Relaxed structures from a DFT study of SiH3 adsorbed on Ru(0001), with a full layer of H in fcc hollows

They can include metastable forms and reference structures, such as a clean host or a free molecule. Learned potentials proposed many of the starting structures, and made any amorphous part.

A slab (H19Ru64Si), relaxed in rev-vdW-DF2 with the first 32 atoms held:
84
Lattice="10.8452 0 0 -5.4226 9.3922 0 0 0 24.1272" pbc="T T F"
Ru 0 1.565 5.027
Ru 2.711 1.565 5.027
Ru 5.423 1.565 5.027
Ru 8.134 1.565 5.027
Ru -1.356 3.914 5.027
Ru 1.356 3.914 5.027
Ru 4.066 3.914 5.027
Ru 6.779 3.914 5.027
Ru -2.711 6.262 5.027
Ru 0 6.262 5.027
Ru 2.711 6.262 5.027
Ru 5.423 6.262 5.027
Ru -4.066 8.609 5.027
Ru -1.356 8.609 5.027
Ru 1.356 8.609 5.027
Ru 4.066 8.609 5.027
Ru 1.356 0.783 7.164
Ru 4.066 0.783 7.164
Ru 6.779 0.783 7.164
Ru 9.49 0.783 7.164
Ru 0 3.131 7.164
Ru 2.711 3.131 7.164
Ru 5.423 3.131 7.164
Ru 8.134 3.131 7.164
Ru -1.356 5.479 7.164
Ru 1.356 5.479 7.164
Ru 4.066 5.479 7.164
Ru 6.779 5.479 7.164
Ru -2.711 7.827 7.164
Ru 0 7.827 7.164
Ru 2.711 7.827 7.164
Ru 5.423 7.827 7.164
Ru 0.01 1.567 9.301
Ru 2.707 1.566 9.29
Ru 5.429 1.563 9.27
Ru 8.151 1.566 9.277
Ru -1.351 3.906 9.281
Ru 1.36 3.901 9.288
Ru 4.053 3.902 9.297
Ru 6.785 3.912 9.272
Ru -2.704 6.262 9.269
Ru 0.004 6.254 9.271
Ru 2.718 6.262 9.273
Ru 5.425 6.259 9.272
Ru -4.065 8.611 9.283
Ru -1.352 8.609 9.271
Ru 1.36 8.606 9.276
Ru 4.08 8.617 9.278
Ru 4.097 0.783 11.377
Ru 6.788 0.786 11.384
Ru 9.462 0.756 11.393
Ru 2.721 3.133 11.392
Ru 5.433 3.128 11.384
Ru 8.11 3.131 11.386
Ru -1.361 5.499 11.378
Ru 1.376 5.496 11.382
Ru 4.071 5.484 11.391
Ru 6.784 5.477 11.38
Ru -2.692 7.802 11.375
Ru 0.009 7.827 11.383
Ru 2.723 7.825 11.391
Ru 5.413 7.798 11.386
Ru 1.397 0.779 11.558
Ru 0.023 3.16 11.562
H 4.09 2.329 12.431
H 9.406 2.321 12.386
H 6.782 2.351 12.445
H -2.7 4.691 12.435
H 2.71 4.716 12.437
H 5.432 4.691 12.429
H 0.003 4.891 12.416
H -1.354 7.04 12.437
H 1.372 7.049 12.432
H -4.059 7.052 12.433
H -2.55 9.298 12.412
H 5.357 9.327 12.393
H 0.019 9.39 12.43
H 2.706 9.386 12.447
H 4.077 7.036 12.452
H 1.573 0.57 13.228
H -0.075 3.425 13.229
Si 0.999 2.14 13.567
H 2.132 2.788 14.299
H 0.061 1.599 14.606

A slab (H19Ru64Si), relaxed in vdW-DF2 with the first 32 atoms held:
84
Lattice="11.1785 0 0 -5.5893 9.6809 0 0 0 24.8688" pbc="T T F"
Ru 0 1.613 5.181
Ru 2.795 1.613 5.181
Ru 5.589 1.613 5.181
Ru 8.384 1.613 5.181
Ru -1.398 4.034 5.181
Ru 1.398 4.034 5.181
Ru 4.191 4.034 5.181
Ru 6.987 4.034 5.181
Ru -2.795 6.455 5.181
Ru 0 6.455 5.181
Ru 2.795 6.455 5.181
Ru 5.589 6.455 5.181
Ru -4.191 8.874 5.181
Ru -1.398 8.874 5.181
Ru 1.398 8.874 5.181
Ru 4.191 8.874 5.181
Ru 1.398 0.807 7.384
Ru 4.191 0.807 7.384
Ru 6.987 0.807 7.384
Ru 9.782 0.807 7.384
Ru 0 3.227 7.384
Ru 2.795 3.227 7.384
Ru 5.589 3.227 7.384
Ru 8.384 3.227 7.384
Ru -1.398 5.647 7.384
Ru 1.398 5.647 7.384
Ru 4.191 5.647 7.384
Ru 6.987 5.647 7.384
Ru -2.795 8.068 7.384
Ru 0 8.068 7.384
Ru 2.795 8.068 7.384
Ru 5.589 8.068 7.384
Ru 0.015 1.617 9.587
Ru 2.784 1.613 9.577
Ru 5.596 1.609 9.554
Ru 8.402 1.614 9.562
Ru -1.386 4.024 9.573
Ru 1.397 4.015 9.575
Ru 4.179 4.023 9.583
Ru 6.993 4.031 9.552
Ru 0.005 6.448 9.554
Ru -2.787 6.454 9.551
Ru 2.801 6.455 9.557
Ru 5.591 6.452 9.552
Ru -4.189 8.882 9.576
Ru -1.392 8.874 9.555
Ru 1.401 8.87 9.561
Ru 4.206 8.882 9.563
Ru 4.228 0.816 11.719
Ru 6.996 0.814 11.736
Ru 9.745 0.777 11.731
Ru 2.801 3.229 11.727
Ru 5.605 3.222 11.733
Ru 8.348 3.231 11.731
Ru 6.993 5.648 11.726
Ru -1.415 5.68 11.719
Ru 1.427 5.667 11.724
Ru 4.196 5.659 11.74
Ru -2.771 8.027 11.718
Ru 5.578 8.028 11.733
Ru 0.008 8.067 11.737
Ru 2.81 8.065 11.744
Ru 1.442 0.821 11.976
Ru 0.044 3.25 11.99
H 9.699 2.412 12.694
H 5.595 4.837 12.75
H -0.01 4.994 12.704
H -2.671 9.595 12.703
H 5.535 9.613 12.697
H 4.211 2.414 12.754
H 6.986 2.419 12.783
H -2.792 4.837 12.759
H 2.8 4.854 12.76
H -4.188 7.264 12.76
H -1.384 7.265 12.777
H 1.409 7.272 12.759
H 4.194 7.255 12.789
H 0.017 9.676 12.757
H 2.781 9.672 12.777
H 1.614 0.689 13.685
H 0 3.48 13.689
Si 0.978 2.177 14.076
H 2.089 2.815 14.818
H 0.017 1.623 15.063

A slab (H19Ru64Si), relaxed in RPBE with the first 32 atoms held:
84
Lattice="10.939 0 0 -5.4695 9.4735 0 0 0 24.336" pbc="T T F"
Ru 0 1.579 5.07
Ru 2.735 1.579 5.07
Ru 5.47 1.579 5.07
Ru 8.204 1.579 5.07
Ru -1.368 3.947 5.07
Ru 1.368 3.947 5.07
Ru 4.102 3.947 5.07
Ru 6.837 3.947 5.07
Ru -2.735 6.316 5.07
Ru 0 6.316 5.07
Ru 2.735 6.316 5.07
Ru 5.469 6.316 5.07
Ru -4.102 8.684 5.07
Ru -1.368 8.684 5.07
Ru 1.368 8.684 5.07
Ru 4.102 8.684 5.07
Ru 1.368 0.79 7.226
Ru 4.102 0.79 7.226
Ru 6.837 0.79 7.226
Ru 9.572 0.79 7.226
Ru 0 3.158 7.226
Ru 2.735 3.158 7.226
Ru 5.469 3.158 7.226
Ru 8.204 3.158 7.226
Ru -1.368 5.526 7.226
Ru 1.368 5.526 7.226
Ru 4.102 5.526 7.226
Ru 6.837 5.526 7.226
Ru -2.735 7.895 7.226
Ru 0 7.895 7.226
Ru 2.735 7.895 7.226
Ru 5.47 7.895 7.226
Ru 5.474 1.575 9.349
Ru 6.843 3.945 9.348
Ru -2.728 6.316 9.348
Ru 0.004 6.309 9.348
Ru 5.47 6.314 9.348
Ru -1.364 8.684 9.348
Ru 0.01 1.581 9.376
Ru 2.727 1.58 9.369
Ru 8.222 1.58 9.356
Ru -1.362 3.94 9.359
Ru 1.37 3.932 9.368
Ru 4.087 3.936 9.377
Ru 2.74 6.317 9.351
Ru -4.1 8.687 9.361
Ru 1.371 8.681 9.353
Ru 4.115 8.693 9.358
Ru 4.136 0.792 11.471
Ru 6.847 0.794 11.482
Ru 9.539 0.762 11.487
Ru 2.743 3.161 11.491
Ru 5.481 3.155 11.48
Ru 8.175 3.158 11.481
Ru 1.39 5.547 11.476
Ru 4.106 5.533 11.487
Ru 6.842 5.526 11.476
Ru -1.378 5.553 11.47
Ru -2.713 7.864 11.468
Ru 0.008 7.894 11.482
Ru 2.748 7.893 11.49
Ru 5.457 7.863 11.481
Ru 1.411 0.785 11.7
Ru 0.025 3.19 11.706
H 4.127 2.355 12.507
H 6.84 2.37 12.526
H 9.5 2.356 12.469
H -2.731 4.736 12.51
H 5.478 4.733 12.507
H 2.738 4.757 12.513
H -0.002 4.884 12.486
H -4.096 7.105 12.51
H -1.36 7.105 12.521
H 1.38 7.113 12.512
H 4.109 7.098 12.534
H -2.611 9.4 12.485
H 5.421 9.416 12.473
H 0.016 9.47 12.51
H 2.726 9.467 12.527
H 1.573 0.558 13.36
H -0.082 3.45 13.363
Si 0.998 2.148 13.701
H 2.125 2.787 14.456
H 0.062 1.611 14.747
